Relaxed structures from a DFT study of AlI2 adsorbed on Al/Ni-terminated NiAl(110)

They can include metastable forms and reference structures, such as a clean host or a free molecule. Learned potentials proposed many of the starting structures, and made any amorphous part.

A slab (Al33I2Ni32), relaxed in rev-vdW-DF2 with the first 32 atoms held:
67
Lattice="9.9787 0 0 -3.3262 9.408 0 0 0 22.5" pbc="T T F"
Ni 0 0 6
Al 2.495 0 6
Ni 4.989 0 6
Al 7.484 0 6
Al -0.832 2.352 6
Ni 1.663 2.352 6
Al 4.158 2.352 6
Ni 6.652 2.352 6
Ni -1.663 4.704 6
Al 0.832 4.704 6
Ni 3.326 4.704 6
Al 5.821 4.704 6
Al -2.495 7.056 6
Ni 0 7.056 6
Al 2.495 7.056 6
Ni 4.989 7.056 6
Al 0.832 1.176 8.037
Ni 3.326 1.176 8.037
Al 5.821 1.176 8.037
Ni 8.316 1.176 8.037
Ni 0 3.528 8.037
Al 2.495 3.528 8.037
Ni 4.989 3.528 8.037
Al 7.484 3.528 8.037
Al -0.832 5.88 8.037
Ni 1.663 5.88 8.037
Al 4.158 5.88 8.037
Ni 6.653 5.88 8.037
Ni -1.663 8.232 8.037
Al 0.832 8.232 8.037
Ni 3.326 8.232 8.037
Al 5.821 8.232 8.037
Ni 0.011 0.003 10.033
Al -0.832 2.352 10.038
Al 4.158 2.352 10.03
Ni 8.305 4.701 10.033
Ni 4.99 7.045 10.033
Ni -0.001 7.067 10.033
Al 2.495 7.056 10.038
Al 2.495 0.001 10.071
Ni 4.985 0.013 10.053
Ni 1.677 2.352 10.054
Ni 6.639 2.352 10.053
Al 0.818 4.714 10.057
Ni 3.33 4.691 10.054
Al 5.82 4.703 10.071
Al -2.495 7.056 10.067
Al 4.172 9.398 10.057
Ni 3.367 1.234 12.016
Ni 8.356 1.19 11.964
Ni -0.04 3.514 11.964
Ni 4.949 3.47 12.016
Ni 1.663 5.923 11.964
Ni 6.652 5.88 11.994
Ni -1.663 8.232 11.994
Ni 3.326 8.19 11.964
Al 5.9 1.12 12.155
Al 0.854 1.173 12.174
Al 7.462 3.531 12.174
Al 2.416 3.584 12.156
Al -0.835 5.883 12.159
Al 4.169 5.86 12.174
Al 5.825 8.229 12.159
Al 0.821 8.252 12.174
Al 4.157 2.35 14.015
I 2.414 3.584 15.443
I 5.894 1.122 15.453

A slab (Al33I2Ni32), relaxed in rev-vdW-DF2 with the first 32 atoms held:
67
Lattice="9.9787 0 0 -3.3262 9.408 0 0 0 22.5" pbc="T T F"
Ni 0 0 6
Al 2.495 0 6
Ni 4.989 0 6
Al 7.484 0 6
Al -0.832 2.352 6
Ni 1.663 2.352 6
Al 4.158 2.352 6
Ni 6.652 2.352 6
Ni -1.663 4.704 6
Al 0.832 4.704 6
Ni 3.326 4.704 6
Al 5.821 4.704 6
Al -2.495 7.056 6
Ni 0 7.056 6
Al 2.495 7.056 6
Ni 4.989 7.056 6
Al 0.832 1.176 8.037
Ni 3.326 1.176 8.037
Al 5.821 1.176 8.037
Ni 8.316 1.176 8.037
Ni 0 3.528 8.037
Al 2.495 3.528 8.037
Ni 4.989 3.528 8.037
Al 7.484 3.528 8.037
Al -0.832 5.88 8.037
Ni 1.663 5.88 8.037
Al 4.158 5.88 8.037
Ni 6.653 5.88 8.037
Ni -1.663 8.232 8.037
Al 0.832 8.232 8.037
Ni 3.326 8.232 8.037
Al 5.821 8.232 8.037
Al -0.827 2.349 10.042
Al 0.825 4.704 10.035
Ni 8.3 4.708 10.047
Ni -0.002 7.045 10.027
Ni 4.998 7.045 10.046
Al -2.487 7.067 10.034
Al 2.49 7.062 10.043
Al 4.158 9.403 10.036
Ni 6.641 9.402 10.026
Ni 4.973 0.02 10.063
Ni 1.685 2.345 10.064
Al 4.166 2.367 10.107
Ni 6.639 2.371 10.067
Ni 3.346 4.698 10.069
Al 5.813 4.694 10.078
Al -0.838 9.4 10.073
Ni 3.291 1.121 12.021
Ni 8.328 1.148 11.969
Ni 0.02 3.521 11.963
Ni 1.632 5.885 11.968
Ni 6.684 5.929 11.991
Ni -1.691 8.195 11.99
Ni 3.312 8.251 11.964
Al 0.807 1.149 12.145
Al 5.876 1.147 12.106
Al 7.571 3.489 12.13
Al 2.444 3.573 12.109
Al 4.093 5.952 12.129
Al 0.813 8.201 12.149
Ni 5.064 3.63 12.2
Al -0.829 5.864 12.183
Al 5.804 8.231 12.183
Al 6.058 5.029 13.962
I 4.032 2.265 14.297
I 6.137 5.145 16.446

A slab (Al33I2Ni32), relaxed in rev-vdW-DF2 with the first 32 atoms held:
67
Lattice="9.9787 0 0 -3.3262 9.408 0 0 0 22.5" pbc="T T F"
Ni 0 0 6
Al 2.495 0 6
Ni 4.989 0 6
Al 7.484 0 6
Al -0.832 2.352 6
Ni 1.663 2.352 6
Al 4.158 2.352 6
Ni 6.652 2.352 6
Ni -1.663 4.704 6
Al 0.832 4.704 6
Ni 3.326 4.704 6
Al 5.821 4.704 6
Al -2.495 7.056 6
Ni 0 7.056 6
Al 2.495 7.056 6
Ni 4.989 7.056 6
Al 0.832 1.176 8.037
Ni 3.326 1.176 8.037
Al 5.821 1.176 8.037
Ni 8.316 1.176 8.037
Ni 0 3.528 8.037
Al 2.495 3.528 8.037
Ni 4.989 3.528 8.037
Al 7.484 3.528 8.037
Al -0.832 5.88 8.037
Ni 1.663 5.88 8.037
Al 4.158 5.88 8.037
Ni 6.653 5.88 8.037
Ni -1.663 8.232 8.037
Al 0.832 8.232 8.037
Ni 3.326 8.232 8.037
Al 5.821 8.232 8.037
Ni 4.989 0.011 10.032
Al 7.484 0 10.037
Ni 1.674 2.355 10.032
Al 0.832 4.704 10.038
Al 5.822 4.704 10.03
Ni -0.01 7.053 10.033
Ni 6.654 9.397 10.032
Al 2.495 0 10.067
Al -0.817 2.342 10.057
Al 4.159 2.353 10.071
Ni 6.649 2.364 10.052
Ni 3.341 4.705 10.054
Ni 8.303 4.704 10.053
Ni 4.994 7.043 10.054
Al -2.495 7.054 10.071
Al 2.482 7.066 10.058
Ni 8.316 1.133 11.963
Ni 3.326 1.175 11.993
Ni 0.04 3.542 11.964
Ni 5.031 3.585 12.017
Ni 6.612 5.822 12.016
Ni 1.624 5.866 11.964
Ni -1.662 8.232 11.993
Ni 3.327 8.275 11.964
Al 0.836 1.173 12.16
Al 5.811 1.196 12.174
Al 2.518 3.524 12.172
Al 7.564 3.472 12.152
Al -0.853 5.883 12.174
Al 4.079 5.936 12.16
Al 0.829 8.235 12.159
Al 5.833 8.213 12.174
Al 5.82 4.705 14.014
I 4.065 5.934 15.434
I 7.551 3.481 15.461

A slab (Al33I2Ni32), relaxed in rev-vdW-DF2 with the first 32 atoms held:
67
Lattice="9.9787 0 0 -3.3262 9.408 0 0 0 22.5" pbc="T T F"
Ni 0 0 6
Al 2.495 0 6
Ni 4.989 0 6
Al 7.484 0 6
Al -0.832 2.352 6
Ni 1.663 2.352 6
Al 4.158 2.352 6
Ni 6.652 2.352 6
Ni -1.663 4.704 6
Al 0.832 4.704 6
Ni 3.326 4.704 6
Al 5.821 4.704 6
Al -2.495 7.056 6
Ni 0 7.056 6
Al 2.495 7.056 6
Ni 4.989 7.056 6
Al 0.832 1.176 8.037
Ni 3.326 1.176 8.037
Al 5.821 1.176 8.037
Ni 8.316 1.176 8.037
Ni 0 3.528 8.037
Al 2.495 3.528 8.037
Ni 4.989 3.528 8.037
Al 7.484 3.528 8.037
Al -0.832 5.88 8.037
Ni 1.663 5.88 8.037
Al 4.158 5.88 8.037
Ni 6.653 5.88 8.037
Ni -1.663 8.232 8.037
Al 0.832 8.232 8.037
Ni 3.326 8.232 8.037
Al 5.821 8.232 8.037
Ni 4.989 0.013 10.037
Ni 6.648 2.344 10.025
Ni 3.309 4.726 10.037
Al 5.817 4.703 10.047
Ni 0.027 7.046 10.037
Ni 5.002 7.059 10.037
Al -0.831 9.403 10.047
Al 4.155 9.404 10.046
Ni 6.646 9.4 10.025
Al -0.827 2.357 10.091
Ni 1.653 2.354 10.072
Al 4.156 2.359 10.052
Ni -1.657 4.695 10.071
Al 0.814 4.679 10.08
Al -2.487 7.056 10.052
Al 2.507 7.073 10.05
Ni 8.285 1.131 11.971
Ni 3.323 1.172 11.978
Ni 5 3.53 11.974
Ni 1.675 5.895 11.998
Ni 6.651 5.875 11.978
Ni -1.664 8.242 11.974
Ni 3.338 8.248 11.983
Al 0.829 1.138 12.134
Ni -0.016 3.502 12.116
Al 2.547 3.53 12.12
Al 7.45 3.512 12.135
Al -0.847 5.929 12.121
Al 5.813 1.179 12.184
Al 4.169 5.878 12.163
Al 0.827 8.242 12.162
Al 5.827 8.225 12.184
Al 1.39 5.509 14.194
I -0.055 3.419 14.925
I 2.204 6.71 16.237

A slab (Al33I2Ni32), relaxed in rev-vdW-DF2 with the first 32 atoms held:
67
Lattice="9.9787 0 0 -3.3262 9.408 0 0 0 22.5" pbc="T T F"
Ni 0 0 6
Al 2.495 0 6
Ni 4.989 0 6
Al 7.484 0 6
Al -0.832 2.352 6
Ni 1.663 2.352 6
Al 4.158 2.352 6
Ni 6.652 2.352 6
Ni -1.663 4.704 6
Al 0.832 4.704 6
Ni 3.326 4.704 6
Al 5.821 4.704 6
Al -2.495 7.056 6
Ni 0 7.056 6
Al 2.495 7.056 6
Ni 4.989 7.056 6
Al 0.832 1.176 8.037
Ni 3.326 1.176 8.037
Al 5.821 1.176 8.037
Ni 8.316 1.176 8.037
Ni 0 3.528 8.037
Al 2.495 3.528 8.037
Ni 4.989 3.528 8.037
Al 7.484 3.528 8.037
Al -0.832 5.88 8.037
Ni 1.663 5.88 8.037
Al 4.158 5.88 8.037
Ni 6.653 5.88 8.037
Ni -1.663 8.232 8.037
Al 0.832 8.232 8.037
Ni 3.326 8.232 8.037
Al 5.821 8.232 8.037
Al 2.493 0.002 10.047
Ni 4.964 0.005 10.044
Ni 3.335 4.702 10.033
Ni 4.994 7.049 10.033
Ni -0.014 7.079 10.044
Al 2.499 7.053 10.046
Ni 9.973 0.003 10.062
Ni 6.654 2.343 10.065
Ni 1.658 2.357 10.062
Al 4.155 2.353 10.058
Al 9.137 2.359 10.055
Ni -1.655 4.706 10.065
Al 0.831 4.709 10.064
Al 5.817 4.707 10.056
Al 7.482 7.058 10.058
Al 4.153 9.407 10.064
Ni 8.27 1.166 12.011
Ni 4.978 3.527 11.986
Ni -0.006 3.575 12.011
Ni 1.69 5.872 11.976
Ni 6.65 5.891 11.986
Ni 3.343 8.21 11.976
Al 0.82 1.184 12.056
Ni 3.314 1.17 12.05
Al 7.414 3.578 12.123
Ni -1.661 8.246 12.05
Al 0.902 8.182 12.127
Al 5.785 1.156 12.164
Al 2.512 3.534 12.154
Al -0.824 5.92 12.164
Al 4.167 5.874 12.181
Al 5.821 8.214 12.154
Al -0.813 9.395 13.921
I -0.784 2.319 14.256
I -0.789 9.378 16.409
